Relaxed point defects in TmBr3I3Cu3 (P-31m)

Each is one defect in a periodic cell, named by the atoms that it adds and removes. Nearby atoms may have rearranged, and its site needn't be the most stable one. Unless it was free, the lattice is the bulk crystal's, which may come from another functional.

One interstitial H atom (Br18Cu18HI18Tm6, charge +1), loosely relaxed in r2SCAN+rVV10:
61
Lattice="10.5635 6.0988 0 0 12.1977 0 0 0 13.551" pbc="T T T"
Tm 3.52 2.043 0.004
Tm 3.521 10.169 0.001
Br 6.011 6.107 1.543
Br 9.324 8.255 1.541
Br 5.807 10.054 1.55
Br 9.5 12.201 1.52
Br 5.809 14.348 1.548
Br 9.329 16.157 1.545
Br 2.262 3.942 1.578
Br 2.266 8.268 1.572
Br 2.486 12.203 1.57
I 1.134 6.093 4.723
I 4.746 4.062 4.78
I 8.247 6.101 4.843
I 4.738 8.126 4.782
I 8.191 10.173 4.831
I 8.19 14.212 4.81
I 1.164 2.101 4.941
I 1.161 10.08 4.918
I 4.606 12.193 4.927
Cu 2.452 4.238 5.98
Cu 2.44 7.967 5.985
Cu 5.847 6.102 6.079
Cu 9.3 8.142 6.124
Cu 5.865 10.153 6.114
Cu 2.254 12.185 6.077
Cu 9.4 12.205 6.073
Cu 5.869 14.246 6.111
Cu 9.282 16.252 6.101
H 0.899 12.189 6.989
Cu 1.185 6.086 7.336
Cu 4.655 4.041 7.38
Cu 8.067 6.091 7.426
Cu 4.654 8.153 7.378
Cu 8.264 10.164 7.409
Cu 8.276 14.238 7.388
Cu 1.086 10.533 7.527
Cu 4.886 12.201 7.494
Cu 1.072 1.618 7.554
I 2.257 3.946 8.537
I 2.258 8.234 8.542
I 9.417 12.205 8.648
I 5.734 6.104 8.665
I 9.339 8.082 8.719
I 5.942 10.11 8.694
I 5.955 14.292 8.685
I 9.36 16.327 8.697
I 2.626 12.173 8.92
Br 8.059 6.11 11.949
Br 8.287 14.36 11.946
Br 1.257 2.161 11.961
Br 4.748 3.952 11.969
Br 1.055 6.103 11.963
Br 4.752 8.26 11.974
Br 8.285 10.048 11.957
Br 1.258 10.053 11.961
Br 4.608 12.206 12.012
Tm 0 4.073 13.522
Tm 7.044 4.071 13.526
Tm 7.042 8.139 13.529
Tm 10.562 14.237 13.52

One interstitial H atom (Br18Cu18HI18Tm6, charge -1), loosely relaxed in r2SCAN+rVV10:
61
Lattice="10.5635 6.0988 0 0 12.1977 0 0 0 13.551" pbc="T T T"
Tm 10.542 10.133 0.011
Tm 10.542 14.247 0.012
Br 2.242 3.765 1.482
Br 5.907 6.088 1.53
Br 9.233 8.222 1.529
Br 2.246 8.4 1.482
Br 9.236 16.156 1.532
Br 5.701 9.993 1.575
Br 9.499 12.188 1.553
Br 5.691 14.384 1.571
Br 2.693 12.184 1.888
I 1.183 6.094 4.83
I 8.217 6.097 4.837
I 1.186 2.009 4.892
I 4.702 4.052 4.857
I 4.699 8.134 4.856
I 1.183 10.176 4.883
I 8.224 10.16 4.859
I 4.73 12.191 4.931
I 8.222 14.229 4.856
Cu 2.357 4.073 6.108
Cu 5.866 6.101 6.109
Cu 2.354 8.131 6.107
Cu 9.395 8.133 6.124
Cu 9.402 12.202 6.113
Cu 9.397 16.273 6.118
Cu 5.909 10.149 6.164
Cu 2.368 12.198 6.175
Cu 5.909 14.247 6.162
Cu 4.704 4.055 7.436
Cu 1.181 6.093 7.411
Cu 8.202 6.097 7.412
Cu 4.705 8.134 7.435
Cu 8.225 10.153 7.448
Cu 8.226 14.236 7.444
Cu 1.187 2.029 7.472
Cu 1.186 10.161 7.468
Cu 4.726 12.195 7.492
I 2.357 4.081 8.692
I 5.869 6.102 8.694
I 2.356 8.123 8.691
I 9.392 8.122 8.701
I 5.888 10.155 8.736
I 9.398 12.202 8.694
I 5.889 14.246 8.734
I 9.393 16.283 8.697
I 2.37 12.2 8.76
Br 1.136 2.231 11.876
Br 1.125 9.964 11.88
Br 4.666 3.845 11.967
Br 0.992 6.092 12.011
Br 7.953 6.089 11.983
Br 4.666 8.332 11.957
Br 8.27 9.997 11.981
Br 8.269 14.372 11.979
Br 5.245 12.193 12.197
H 2.64 12.2 12.711
Tm 3.418 10.458 13.397
Tm 3.416 13.911 13.394
Tm 6.911 4.021 13.532
Tm 6.907 8.156 13.532

One interstitial H atom (Br18Cu18HI18Tm6, atomic moments summing to 0.8 μB), relaxed in r2SCAN+rVV10:
61
Lattice="10.5635 6.0988 0 0 12.1977 0 0 0 13.551" pbc="T T T"
Tm 3.542 10.168 0.015
Tm 3.541 14.236 0.014
Br 2.296 3.968 1.537
Br 6.042 6.1 1.546
Br 2.299 8.227 1.523
Br 9.337 8.264 1.535
Br 9.522 12.203 1.513
Br 9.335 16.139 1.528
Br 5.814 10.022 1.578
Br 2.492 12.202 1.559
Br 5.817 14.379 1.566
I 1.136 6.092 4.712
I 1.135 2.196 4.85
I 4.765 4.078 4.785
I 4.758 8.12 4.794
I 1.145 9.992 4.776
I 8.162 14.201 4.821
I 8.293 6.092 4.878
I 8.171 10.17 4.861
I 4.569 12.193 4.948
Cu 2.115 12.189 5.878
Cu 2.461 4.238 5.976
Cu 2.435 7.983 5.972
Cu 5.902 6.107 6.085
Cu 5.837 10.185 6.137
Cu 9.423 12.209 6.063
Cu 5.836 14.227 6.112
Cu 9.396 16.214 6.098
Cu 9.387 8.152 6.158
H 0.744 12.154 6.852
Cu 1.215 6.096 7.328
Cu 4.654 4.046 7.383
Cu 4.656 8.159 7.382
Cu 8.251 10.167 7.424
Cu 8.243 14.232 7.39
Cu 8.115 6.097 7.458
Cu 1.056 10.623 7.5
Cu 4.682 12.203 7.521
Cu 1.017 1.474 7.558
I 2.266 3.975 8.523
I 2.256 8.259 8.513
I 9.42 12.211 8.635
I 5.751 6.116 8.663
I 5.919 10.139 8.696
I 5.926 14.279 8.675
I 9.332 16.294 8.701
I 9.329 8.115 8.75
I 2.587 12.198 9.087
Br 1.275 2.168 11.995
Br 4.779 3.933 11.986
Br 1.039 6.103 11.957
Br 8.068 6.106 11.972
Br 4.78 8.273 11.987
Br 1.274 10.042 11.996
Br 8.298 10.05 11.984
Br 8.302 14.361 11.972
Br 4.698 12.202 12.114
Tm 0.019 4.074 13.528
Tm 0.017 8.131 13.524
Tm 7.057 8.139 13.54
Tm 7.057 16.266 13.533
